Relaxed structures from a DFT study of an O vacancy in amorphous In-Ga-Zn oxide (In:Ga:Zn = 1:2:1)

They can include metastable forms and reference structures, such as a clean host or a free molecule. Learned potentials proposed many of the starting structures, and made any amorphous part.

A periodic cell (Ga36In18O98Zn18, charge +2), relaxed in r2SCAN:
170
Lattice="12.9293 0 0 0 12.9293 0 0 0 12.9293" pbc="T T T"
Zn 5.039 2.291 0.049
O 11.456 5.963 0.018
Zn 12.62 7.525 0.446
Ga 4.718 12.479 0.427
O 7.367 6.518 0.488
Ga 2.451 10.756 0.546
O 0.896 3.801 0.645
In 5.602 5.386 0.6
Ga 7.737 11.891 0.558
In 9.437 5.929 0.658
O 4.37 7.387 0.845
In 5.258 9.335 0.799
O 11.497 9.06 0.965
O 0.652 0.657 1.059
O 3.641 4.677 1.192
Ga 12.01 1.575 1.309
O 1.236 7.997 1.396
O 5.035 0.992 1.508
O 10.292 1.014 1.514
O 9.263 7.998 1.499
O 4.034 10.957 1.585
In 2.574 6.543 1.848
O 1.196 10.863 1.851
O 7.294 12.242 2.317
Zn 7.583 7.577 2.378
O 7.66 2.22 2.55
Ga 0.987 3.635 2.55
Ga 0.824 12.529 2.541
O 6.123 4.863 2.569
O 9.183 5.018 2.56
Ga 10.594 8.779 2.612
O 6.235 8.903 2.579
O 12.389 2.613 2.78
Zn 0.719 9.197 2.758
Ga 6.205 1.035 3.006
Ga 7.679 3.999 3.035
Zn 9.296 1.295 3.122
O 1.124 5.372 3.075
O 2.497 2.831 3.277
In 4.189 4.278 3.331
O 9.545 10.147 3.317
Zn 3.683 11.432 3.438
O 11.112 7.171 3.547
O 12.234 12.887 3.52
Ga 8.126 11.232 3.609
O 3.568 6.273 3.735
O 4.975 2.412 3.846
O 12.014 9.597 3.761
O 2.18 12.749 3.782
Ga 9.702 6.059 4.006
Ga 3.36 1.362 4.1
O 4.788 12.879 4.067
O 8.275 7.195 4.234
Ga 5.686 9.26 4.295
In 11.041 11.381 4.348
O 9.245 12.546 4.31
O 1.15 8.105 4.447
Ga 11.995 1.728 4.49
O 3.952 9.846 4.492
O 10.198 2.03 4.75
O 6.798 10.657 4.734
O 6.995 1.085 4.94
O 7.733 4.062 4.889
Ga 12.231 7.938 4.865
In 1.762 5.98 5.025
O 12.911 3.228 5.23
Zn 4.737 6.577 5.355
O 4.893 4.682 5.518
In 6.086 2.951 5.559
Zn 11.836 4.655 5.605
O 10.079 5.179 5.561
O 5.976 7.987 5.598
In 6.046 12.311 5.735
Zn 1.357 12.587 5.737
In 2.457 9.178 5.757
O 2.593 1.407 5.909
In 8.844 0.951 6.006
O 12.763 6.315 5.958
Ga 7.758 7.552 5.96
O 12.716 0.822 6.057
O 1.056 10.681 6.081
O 3.054 7.224 6.33
Ga 1.301 2.76 6.424
O 2.152 4.378 6.362
O 11.243 8.385 6.35
Ga 8.607 4.429 6.515
O 10.952 11.65 6.453
O 8.492 8.968 6.896
O 7.819 12.276 6.936
O 7.938 6.106 7.138
O 4.572 12.2 7.13
O 4.729 2.337 7.217
O 7.506 2.853 7.224
Zn 3.862 4.471 7.174
Ga 11.551 0.254 7.381
In 10.389 9.932 7.414
Ga 3.584 0.792 7.501
O 10.021 1.27 7.743
In 12.174 7.235 7.843
O 2.002 12.567 7.842
O 2.922 9.353 7.963
O 0.921 2.47 8.22
O 9.511 4.316 8.225
Ga 2.991 7.36 8.243
Zn 4.421 10.613 8.207
In 0.881 10.787 8.168
Ga 6.164 2.382 8.43
O 4.146 5.883 8.47
O 1.165 6.893 8.6
Ga 7.815 9.261 8.569
O 12.171 9.395 8.622
O 6.36 10.389 8.743
Ga 7.46 11.994 8.667
O 12.492 12.619 8.85
Ga 8.784 6.095 8.852
O 6.439 0.663 9.011
Ga 9.781 2.668 9
O 9.162 10.587 9.019
Ga 1.182 0.817 9.059
O 10.571 6.756 9.188
O 3.181 1.209 9.374
O 7.809 7.715 9.447
Zn 0.207 3.554 9.68
O 11.426 2.499 9.793
O 5.398 3.365 9.772
Zn 5.398 5.307 9.79
O 4.112 10.932 10.162
Zn 3.51 2.937 10.261
O 7.64 5.377 10.268
O 3.097 7.854 10.265
O 1.117 10.346 10.283
O 8.44 2.434 10.428
Ga 12.396 9.468 10.485
O 1.99 4.171 10.6
In 1.285 6.251 10.561
Ga 2.807 9.676 10.59
O 7.7 11.855 10.556
Zn 3.74 12.778 10.633
O 12.372 5.104 10.662
O 0.741 1.044 10.872
Ga 11.825 1.062 10.882
Zn 6.042 10.549 10.901
Ga 9.553 11.347 10.947
In 7.009 0.893 10.989
Ga 11.133 6.586 11.014
O 10.314 0.112 11.236
O 12.645 7.774 11.215
O 10.869 10.035 11.275
Ga 7.765 3.938 11.397
In 7.273 7.278 11.424
O 5.229 6.159 11.494
O 5.119 0.627 11.748
O 9.565 7.454 11.802
O 5.912 8.821 11.762
Ga 3.837 7.333 11.956
O 3.215 2.546 12.269
O 2.327 6.168 12.373
O 3.073 9.403 12.41
Zn 1.836 1.141 12.528
O 11.654 2.281 12.504
O 6.334 3.613 12.512
Zn 12.219 4.197 12.492
O 9.209 4.02 12.563
Ga 2.434 4.224 12.625
O 2.924 12.346 12.557
In 9.531 1.893 12.71
O 8.893 10.656 12.709
O 7.873 0.683 12.834
Ga 9.991 9.088 12.802
O 6.065 11.243 12.879

A periodic cell (Ga36In18O98Zn18, charge +2), relaxed in HSE06:
170
Lattice="12.9293 0 0 0 12.9293 0 0 0 12.9293" pbc="T T T"
Zn 5.038 2.289 0.035
O 11.433 5.965 0.017
Zn 12.611 7.529 0.442
Ga 4.739 12.485 0.425
O 7.368 6.509 0.471
In 5.602 5.39 0.588
Ga 2.471 10.778 0.551
Ga 7.748 11.891 0.557
O 0.898 3.806 0.654
In 9.425 5.933 0.659
O 4.354 7.393 0.831
In 5.255 9.332 0.791
O 11.487 9.056 0.973
O 0.644 0.646 1.058
O 3.639 4.692 1.182
Ga 12.016 1.573 1.325
O 1.225 7.96 1.415
O 5.054 0.995 1.502
O 10.297 1.037 1.53
O 9.261 7.994 1.5
O 4.053 10.963 1.581
In 2.577 6.534 1.855
O 1.218 10.864 1.856
O 7.316 12.245 2.312
Zn 7.588 7.595 2.388
O 6.11 4.849 2.548
Ga 0.821 12.522 2.543
O 7.656 2.227 2.562
Ga 0.998 3.634 2.556
O 9.164 5.032 2.558
Ga 10.585 8.779 2.616
O 6.214 8.896 2.573
O 12.413 2.598 2.795
Zn 0.712 9.193 2.751
Ga 6.2 1.049 3.011
Ga 7.668 4.006 3.04
Zn 9.284 1.288 3.133
O 1.13 5.363 3.088
O 2.512 2.836 3.272
In 4.194 4.276 3.326
O 9.54 10.149 3.317
Zn 3.689 11.439 3.436
O 12.229 12.872 3.514
O 11.099 7.179 3.562
Ga 8.123 11.234 3.61
O 3.561 6.257 3.729
O 12.005 9.598 3.761
O 2.178 12.755 3.778
O 4.974 2.417 3.854
Ga 9.696 6.058 4.008
Ga 3.357 1.367 4.108
O 4.786 12.892 4.068
O 8.276 7.195 4.242
Ga 5.678 9.266 4.289
In 11.033 11.379 4.34
O 9.24 12.536 4.319
Ga 11.99 1.721 4.5
O 1.14 8.112 4.459
O 3.944 9.846 4.49
O 6.778 10.673 4.718
O 10.194 2.006 4.758
O 6.993 1.087 4.946
O 7.711 4.067 4.889
Ga 12.225 7.946 4.871
In 1.752 5.989 5.023
O 12.89 3.212 5.263
Zn 4.727 6.579 5.346
O 4.893 4.68 5.518
O 10.068 5.148 5.54
In 6.079 2.95 5.564
Zn 11.838 4.664 5.625
O 5.978 7.985 5.577
In 6.043 12.321 5.731
Zn 1.356 12.581 5.74
In 2.46 9.174 5.757
O 2.588 1.41 5.909
O 12.702 0.793 6.042
In 8.839 0.941 6.006
O 12.76 6.321 5.971
Ga 7.754 7.556 5.962
O 1.077 10.671 6.102
O 2.143 4.384 6.349
O 3.039 7.219 6.319
Ga 1.307 2.764 6.425
O 11.255 8.387 6.365
O 10.94 11.63 6.439
Ga 8.595 4.432 6.512
O 8.492 8.964 6.9
O 7.804 12.287 6.938
O 7.951 6.113 7.137
O 4.584 12.192 7.129
O 4.74 2.297 7.203
O 7.49 2.867 7.222
Zn 3.848 4.513 7.159
Ga 11.541 0.234 7.364
In 10.389 9.927 7.412
Ga 3.584 0.778 7.499
O 10.021 1.263 7.735
O 2.01 12.564 7.839
In 12.18 7.247 7.851
O 2.953 9.333 7.948
O 0.917 2.462 8.214
O 9.502 4.309 8.218
Ga 2.986 7.374 8.239
Zn 4.436 10.603 8.21
In 0.868 10.799 8.168
Ga 6.156 2.375 8.426
O 4.142 5.911 8.463
O 1.162 6.901 8.61
Ga 7.833 9.258 8.578
O 12.17 9.396 8.623
Ga 7.459 11.99 8.666
O 6.379 10.384 8.756
O 12.508 12.59 8.806
Ga 8.791 6.09 8.852
O 6.458 0.668 9.023
Ga 1.171 0.809 9.047
Ga 9.776 2.663 8.992
O 9.176 10.576 9.012
O 10.585 6.736 9.187
O 3.174 1.196 9.373
O 7.824 7.713 9.453
O 5.367 3.383 9.732
Zn 0.202 3.551 9.678
O 11.417 2.502 9.794
Zn 5.386 5.317 9.787
O 4.119 10.925 10.164
Zn 3.497 2.925 10.256
O 7.656 5.383 10.276
O 3.092 7.862 10.28
O 1.123 10.334 10.263
O 8.432 2.443 10.418
Ga 12.4 9.467 10.48
O 7.728 11.856 10.547
O 1.981 4.168 10.598
In 1.277 6.242 10.556
Ga 2.811 9.68 10.601
Zn 3.77 12.778 10.629
O 12.375 5.109 10.674
O 0.723 1.034 10.86
Ga 11.814 1.098 10.918
Zn 6.057 10.544 10.906
In 7.04 0.881 10.988
Ga 11.134 6.591 11.016
Ga 9.574 11.357 10.955
O 10.328 0.116 11.243
O 12.642 7.775 11.213
O 10.883 10.043 11.278
Ga 7.765 3.939 11.395
In 7.28 7.277 11.421
O 5.23 6.174 11.491
O 5.15 0.629 11.742
O 9.57 7.466 11.803
O 5.96 8.831 11.787
Ga 3.817 7.313 11.955
O 3.207 2.546 12.267
O 2.318 6.155 12.356
O 3.066 9.422 12.418
Zn 1.828 1.128 12.518
O 11.645 2.291 12.524
O 6.318 3.627 12.489
Zn 12.222 4.212 12.507
O 9.188 4.011 12.582
Ga 2.429 4.22 12.624
O 2.944 12.359 12.562
O 8.911 10.666 12.71
O 7.898 0.679 12.824
In 9.524 1.913 12.753
Ga 9.995 9.093 12.798
O 6.077 11.249 12.882

A periodic cell (Ga36In18O98Zn18, charge +2), relaxed in r2SCAN:
170
Lattice="12.9293 0 0 0 12.9293 0 0 0 12.9293" pbc="T T T"
O 11.316 5.853 0.012
Zn 5.091 2.301 0.132
O 6.25 11.316 0.211
Zn 12.55 7.405 0.413
Ga 2.468 10.625 0.379
Ga 4.758 12.44 0.414
In 9.3 5.693 0.476
In 5.621 5.61 0.638
Ga 7.988 11.926 0.639
O 7.457 6.771 0.66
O 0.986 4.024 0.767
O 4.351 7.546 0.783
In 5.454 9.396 0.782
O 11.188 8.772 0.913
O 0.616 0.582 1
O 3.659 4.841 1.2
Ga 11.96 1.473 1.252
O 10.253 0.912 1.352
O 5.047 0.949 1.517
O 4.006 10.85 1.484
O 1.005 7.836 1.589
In 2.632 6.689 1.699
O 1.239 10.74 1.768
O 9.139 4.953 2.447
Ga 0.817 12.423 2.44
O 7.515 2.221 2.504
Zn 7.633 7.71 2.466
O 8.094 12.191 2.493
Ga 0.858 3.615 2.614
O 6.056 4.878 2.57
O 6.048 8.735 2.602
Ga 10.616 8.842 2.638
O 8.876 9.346 2.613
Zn 9.072 1.042 2.832
O 12.309 2.481 2.767
Zn 0.76 9.193 2.877
Ga 7.614 3.991 2.997
Ga 6.063 1.147 3.085
O 2.442 2.862 3.21
In 4.105 4.298 3.308
Zn 3.638 11.4 3.348
O 12.229 12.718 3.421
O 11.016 7.195 3.481
O 0.472 5.107 3.587
O 3.271 6.244 3.682
O 11.919 9.604 3.72
Ga 8.414 10.8 3.703
O 2.167 12.758 3.675
O 4.867 2.428 3.888
Ga 9.719 5.943 3.905
Ga 3.265 1.363 4.037
O 4.757 12.851 3.998
O 8.269 7.02 4.169
Ga 5.577 9.252 4.275
Ga 11.847 1.51 4.413
O 9.993 1.393 4.512
O 3.866 9.88 4.534
O 1.032 8.201 4.594
O 6.767 10.623 4.562
O 6.926 1.075 4.887
O 7.728 3.999 4.862
Ga 12.04 7.946 4.939
Zn 12.052 4.674 5.007
O 9.713 11.01 4.994
In 11.814 11.336 4.967
In 1.618 6.111 5.103
O 10.182 4.934 5.339
Zn 4.553 6.563 5.268
O 12.633 2.911 5.412
O 4.816 4.687 5.42
O 5.912 7.827 5.367
In 6.031 2.989 5.575
In 6.032 12.233 5.653
Ga 7.664 7.431 5.827
O 0.936 10.819 5.783
Zn 1.385 12.719 5.76
O 12.377 0.42 5.938
O 2.54 1.45 5.866
O 12.576 6.38 5.918
In 2.385 9.268 5.883
In 8.67 1.108 6.08
O 2.134 4.378 6.168
Ga 1.234 2.833 6.388
Ga 8.704 4.447 6.42
O 3.014 7.285 6.431
O 10.944 8.417 6.369
O 8.01 8.955 6.801
O 7.835 12.249 6.781
In 9.762 10.101 7.004
O 4.491 12.192 7.009
Zn 3.785 4.337 7.1
O 7.998 6.084 7.053
O 11.53 11.28 7.137
O 7.492 2.763 7.163
O 4.701 2.367 7.275
Ga 3.545 0.767 7.476
Ga 11.436 0.188 7.568
O 9.953 1.284 7.728
In 11.958 7.12 7.832
O 1.812 12.679 7.79
O 5.041 8.587 8.02
O 2.545 9.751 7.99
In 0.616 10.813 8.035
Zn 4.449 10.571 8.118
O 0.955 2.619 8.199
O 9.426 4.302 8.163
Ga 3.731 7.352 8.192
Ga 6.841 8.823 8.239
O 4.295 5.626 8.393
Ga 6.198 2.321 8.456
O 0.512 5.8 8.551
O 12.557 8.969 8.597
Ga 7.679 11.962 8.606
O 6.458 10.561 8.718
O 9.402 11.19 8.828
O 6.546 0.595 8.941
Ga 8.705 6.08 8.873
Ga 9.683 2.681 8.993
O 12.409 0.119 9.097
Ga 1.211 0.994 9.091
Zn 12.736 3.989 9.123
O 10.487 6.591 9.317
O 3.231 1.134 9.37
O 7.79 7.757 9.351
O 11.337 2.712 9.747
O 5.635 3.238 9.953
O 2.948 7.741 9.961
Zn 4.801 5.062 10.135
O 4.125 10.846 10.097
Ga 2.66 9.665 10.165
O 1.009 10.498 10.259
O 8.351 2.388 10.361
O 7.794 5.437 10.42
In 1.38 6.139 10.409
Ga 12.478 9.34 10.386
Zn 3.648 2.666 10.479
O 7.736 11.808 10.599
Zn 3.708 12.629 10.627
Ga 11.909 1.201 10.712
O 2.831 4.449 10.739
Zn 6.158 10.551 10.743
Ga 9.663 11.488 10.739
O 0.843 1.284 10.902
O 12.535 4.999 10.864
In 6.987 0.771 10.976
Ga 11.201 6.441 11.039
O 10.928 10.059 11.04
O 10.363 0.258 11.153
Ga 7.509 3.85 11.274
In 7.294 7.339 11.345
O 12.623 7.709 11.282
O 5.2 6.362 11.493
O 5.082 0.601 11.737
O 6.047 8.949 11.756
Ga 3.703 7.503 11.896
O 9.491 7.505 11.89
O 2.891 9.294 12.091
O 2.243 6.344 12.376
In 9.565 1.842 12.521
O 11.686 2.303 12.5
O 3.204 2.502 12.452
O 6.147 3.797 12.548
O 8.963 3.868 12.505
Ga 10.06 9.214 12.474
O 2.941 12.276 12.524
Zn 1.851 1.086 12.55
Zn 12.323 4.13 12.565
O 9.088 10.774 12.619
Ga 2.552 4.292 12.665
O 7.852 0.711 12.852

A periodic cell (Ga36In18O98Zn18, charge +2), relaxed in HSE06:
170
Lattice="12.9293 0 0 0 12.9293 0 0 0 12.9293" pbc="T T T"
O 11.295 5.857 0.001
Zn 5.086 2.297 0.107
O 6.266 11.317 0.236
Zn 12.544 7.42 0.408
Ga 2.488 10.641 0.389
Ga 4.782 12.445 0.416
In 9.296 5.677 0.475
In 5.625 5.602 0.622
Ga 8.006 11.919 0.645
O 7.465 6.746 0.656
O 0.991 4.028 0.776
O 4.359 7.55 0.78
In 5.459 9.403 0.782
O 11.181 8.78 0.919
O 0.612 0.566 1.003
O 3.664 4.849 1.185
Ga 11.97 1.474 1.256
O 10.263 0.933 1.367
O 5.065 0.957 1.511
O 4.024 10.859 1.481
O 1.002 7.799 1.602
In 2.649 6.694 1.684
O 1.26 10.74 1.775
O 9.126 4.963 2.448
Ga 0.814 12.416 2.447
O 7.511 2.227 2.52
Zn 7.628 7.71 2.471
O 8.14 12.171 2.493
Ga 0.857 3.617 2.624
O 6.046 4.867 2.552
O 6.055 8.753 2.595
Ga 10.618 8.84 2.646
O 8.882 9.336 2.638
Zn 9.066 1.037 2.84
O 12.329 2.462 2.778
Zn 0.748 9.178 2.864
Ga 7.606 3.997 3.005
Ga 6.045 1.177 3.092
O 2.447 2.876 3.212
In 4.105 4.304 3.3
Zn 3.641 11.417 3.346
O 12.233 12.701 3.436
O 11.008 7.197 3.494
O 0.456 5.09 3.609
O 3.255 6.231 3.666
O 11.919 9.598 3.725
Ga 8.423 10.795 3.718
O 2.165 12.771 3.671
O 4.853 2.443 3.898
Ga 9.715 5.943 3.906
Ga 3.252 1.374 4.046
O 4.749 12.874 4
O 8.266 7.012 4.174
Ga 5.585 9.265 4.268
Ga 11.835 1.499 4.422
O 9.983 1.386 4.529
O 3.87 9.882 4.518
O 1.025 8.189 4.595
O 6.764 10.641 4.562
O 6.911 1.091 4.891
O 7.707 4.008 4.868
Ga 12.041 7.935 4.946
Zn 12.045 4.66 5.035
O 9.722 10.987 5.015
In 11.812 11.324 4.974
In 1.609 6.105 5.092
O 10.168 4.924 5.33
Zn 4.547 6.571 5.254
O 5.917 7.831 5.344
O 12.626 2.892 5.427
O 4.81 4.692 5.415
In 6.017 2.997 5.581
In 6.025 12.252 5.645
Ga 7.659 7.432 5.826
In 2.388 9.262 5.848
O 0.936 10.809 5.771
Zn 1.366 12.718 5.764
O 12.356 0.403 5.938
O 2.526 1.448 5.872
O 12.577 6.376 5.931
In 8.652 1.125 6.088
O 2.116 4.382 6.17
Ga 1.229 2.834 6.397
Ga 8.691 4.46 6.417
O 3.014 7.288 6.408
O 10.961 8.411 6.382
O 8.024 8.945 6.808
O 7.81 12.28 6.778
In 9.782 10.082 7.011
O 4.496 12.196 7.006
Zn 3.775 4.364 7.092
O 7.998 6.092 7.054
O 11.547 11.266 7.146
O 7.473 2.762 7.16
O 4.696 2.356 7.266
Ga 3.537 0.761 7.473
Ga 11.423 0.172 7.569
O 9.946 1.283 7.724
In 11.969 7.118 7.84
O 1.795 12.664 7.789
O 2.553 9.722 7.942
O 5.051 8.587 8.002
In 0.64 10.775 8.007
Zn 4.448 10.563 8.109
O 0.956 2.617 8.205
O 9.403 4.298 8.158
Ga 3.713 7.385 8.177
Ga 6.846 8.816 8.236
O 4.253 5.655 8.396
Ga 6.183 2.313 8.457
O 0.508 5.812 8.576
O 12.559 8.962 8.597
Ga 7.677 11.958 8.595
O 6.469 10.55 8.719
O 9.401 11.192 8.811
Ga 8.705 6.077 8.877
O 6.559 0.599 8.955
Ga 9.674 2.68 8.986
O 12.388 0.152 9.095
Ga 1.199 0.985 9.085
Zn 12.739 3.99 9.138
O 10.491 6.579 9.316
O 3.217 1.121 9.361
O 7.773 7.74 9.352
O 11.318 2.73 9.755
O 5.588 3.246 9.924
O 2.948 7.759 9.965
Zn 4.798 5.078 10.122
O 4.124 10.839 10.087
Ga 2.669 9.667 10.196
O 1.017 10.485 10.232
O 8.332 2.398 10.351
O 7.813 5.439 10.439
In 1.392 6.135 10.414
Ga 12.477 9.345 10.378
Zn 3.636 2.672 10.459
O 7.75 11.803 10.589
Zn 3.733 12.631 10.624
Ga 11.902 1.213 10.702
Zn 6.174 10.536 10.732
Ga 9.67 11.495 10.733
O 2.82 4.456 10.751
O 0.833 1.273 10.896
O 12.549 5.011 10.877
In 7.014 0.76 10.976
Ga 11.208 6.444 11.036
O 10.933 10.069 11.033
O 10.362 0.267 11.153
Ga 7.535 3.853 11.288
O 12.611 7.722 11.284
In 7.309 7.341 11.352
O 5.204 6.373 11.493
O 5.112 0.59 11.733
O 6.089 8.955 11.778
Ga 3.705 7.501 11.899
O 9.485 7.522 11.892
O 2.901 9.303 12.106
O 3.199 2.496 12.438
O 2.247 6.357 12.37
Zn 1.843 1.071 12.542
In 9.58 1.832 12.537
O 11.69 2.305 12.509
O 6.155 3.798 12.533
O 8.976 3.849 12.518
Ga 10.068 9.221 12.468
O 2.963 12.279 12.525
Zn 12.323 4.136 12.573
O 9.104 10.781 12.614
Ga 2.552 4.284 12.667
O 7.877 0.699 12.843

A periodic cell (Ga36In18O98Zn18, charge +2), relaxed in r2SCAN:
170
Lattice="12.9293 0 0 0 12.9293 0 0 0 12.9293" pbc="T T T"
Zn 4.982 2.262 0.048
O 11.39 6.016 0.016
O 6.13 11.269 0.006
O 7.396 6.333 0.191
Zn 12.572 7.553 0.377
Ga 4.688 12.454 0.395
In 5.623 5.345 0.466
Ga 7.836 11.961 0.519
In 9.38 5.919 0.61
Ga 2.485 10.705 0.633
O 0.922 4.105 0.824
O 4.482 7.437 0.784
In 5.361 9.369 0.811
O 0.655 0.604 1.005
O 11.472 9.078 0.977
O 3.664 4.69 1.113
Ga 12.019 1.541 1.23
O 10.31 0.945 1.357
O 9.224 7.963 1.4
O 5.055 0.95 1.509
O 1.131 7.801 1.487
In 2.718 6.604 1.603
O 4.093 10.892 1.632
O 1.237 10.747 1.943
O 7.531 2.263 2.446
O 7.649 12.317 2.368
O 6.06 4.856 2.482
O 9.177 4.906 2.46
Ga 0.812 12.458 2.465
Ga 10.536 8.799 2.591
Ga 0.878 3.612 2.654
Zn 7.859 8.04 2.71
O 6.401 9.323 2.665
Zn 9.085 1.181 2.779
O 12.391 2.421 2.816
Zn 0.623 9.096 2.769
Ga 6.172 1.059 3.044
Ga 7.621 4.017 2.978
O 2.468 2.86 3.271
In 4.169 4.244 3.257
O 9.146 9.76 3.39
Ga 7.717 10.801 3.38
Zn 3.645 11.448 3.446
O 11.027 7.136 3.494
O 12.228 12.653 3.454
O 3.274 6.131 3.618
O 0.414 4.996 3.73
O 11.888 9.533 3.75
O 2.135 12.769 3.754
O 4.963 2.411 3.856
Ga 9.736 5.882 3.926
Ga 3.326 1.369 4.07
O 4.731 12.906 4.076
O 8.311 6.995 4.223
O 10.055 1.3 4.433
Ga 11.887 1.423 4.386
Ga 5.526 9.356 4.414
O 3.758 9.77 4.396
O 0.986 8.084 4.487
O 7.161 0.952 4.805
O 7.69 4.066 4.836
O 6.618 10.772 4.848
Ga 12.032 7.864 4.9
In 11.722 11.236 4.92
In 1.617 6.042 5.092
Zn 12.009 4.602 5.177
Zn 4.593 6.52 5.217
O 5.96 7.803 5.217
O 10.144 4.876 5.381
O 12.558 2.789 5.532
In 6.127 2.918 5.542
O 4.767 4.614 5.542
In 2.285 9.168 5.724
Zn 1.33 12.604 5.691
O 2.487 1.401 5.884
Ga 7.698 7.455 5.852
O 0.713 10.71 5.9
In 5.941 12.515 5.861
O 12.37 0.279 5.972
In 9.036 0.48 6.009
O 12.586 6.345 6.013
O 10.04 11.47 6.021
O 3.029 7.197 6.269
Ga 1.244 2.769 6.388
O 1.996 4.38 6.421
O 11.049 8.453 6.368
Ga 8.643 4.374 6.457
O 5.013 1.622 6.877
O 8.02 8.939 6.895
O 7.961 6.067 7.039
O 4.322 11.889 6.967
Zn 3.705 4.765 7.168
O 7.591 12.554 7.168
O 7.399 2.94 7.273
Ga 3.505 0.576 7.351
In 9.922 9.873 7.386
Ga 11.886 1.095 7.568
O 10.097 1.524 7.554
O 2.488 9.463 7.803
O 1.826 12.488 7.753
In 12.126 7.3 7.864
O 4.942 8.484 7.937
O 0.543 2.2 8.066
In 0.754 10.696 8.103
O 9.517 4.37 8.172
Ga 3.218 7.582 8.234
Ga 6.721 8.736 8.247
Zn 4.368 10.37 8.157
Ga 6.075 2.192 8.335
O 1.16 7 8.541
O 3.915 5.869 8.647
O 12.038 9.445 8.598
Ga 8.756 6.107 8.778
Ga 7.661 11.784 8.785
Ga 9.678 2.732 8.942
O 6.414 10.436 8.913
O 12.365 12.805 8.931
O 9.381 11.022 9.01
Ga 1.272 0.724 9.105
O 6.11 0.574 9.22
O 3.137 1.223 9.16
O 10.523 6.77 9.168
O 5.095 3.374 9.345
O 7.763 7.724 9.344
Zn 5.41 5.25 9.702
O 11.332 2.432 9.763
Zn 0.069 3.465 9.877
O 7.564 5.317 10.12
O 4.064 10.976 10.098
Zn 4.313 12.89 10.129
Zn 3.407 2.958 10.197
O 3.084 8.045 10.213
O 8.394 2.424 10.339
O 1.022 10.45 10.277
In 1.325 6.265 10.431
Ga 12.358 9.473 10.449
Ga 11.849 0.808 10.563
O 1.845 4.094 10.566
O 12.356 5.151 10.687
Ga 2.715 9.836 10.653
O 7.727 11.905 10.677
O 0.749 1.104 10.846
Zn 6.047 10.547 10.896
Ga 9.594 11.365 10.927
Ga 11.113 6.607 10.98
In 7.015 0.924 11.05
O 12.636 7.793 11.198
O 10.36 0.122 11.294
Ga 7.768 3.964 11.341
In 7.273 7.283 11.298
O 10.884 10.06 11.299
O 5.228 6.171 11.383
O 9.554 7.506 11.72
O 5.821 8.803 11.738
O 5.078 0.615 11.769
Ga 3.967 7.473 11.801
O 3.159 2.559 12.232
O 2.434 6.185 12.23
O 6.232 3.549 12.283
O 3.008 9.382 12.431
Zn 1.883 1.016 12.46
In 9.677 1.902 12.517
O 11.754 2.433 12.547
O 9.219 4.003 12.453
Ga 2.394 4.239 12.603
Zn 12.215 4.302 12.59
O 8.92 10.66 12.723
O 2.899 12.288 12.699
Ga 9.988 9.088 12.758
O 7.935 0.772 12.861
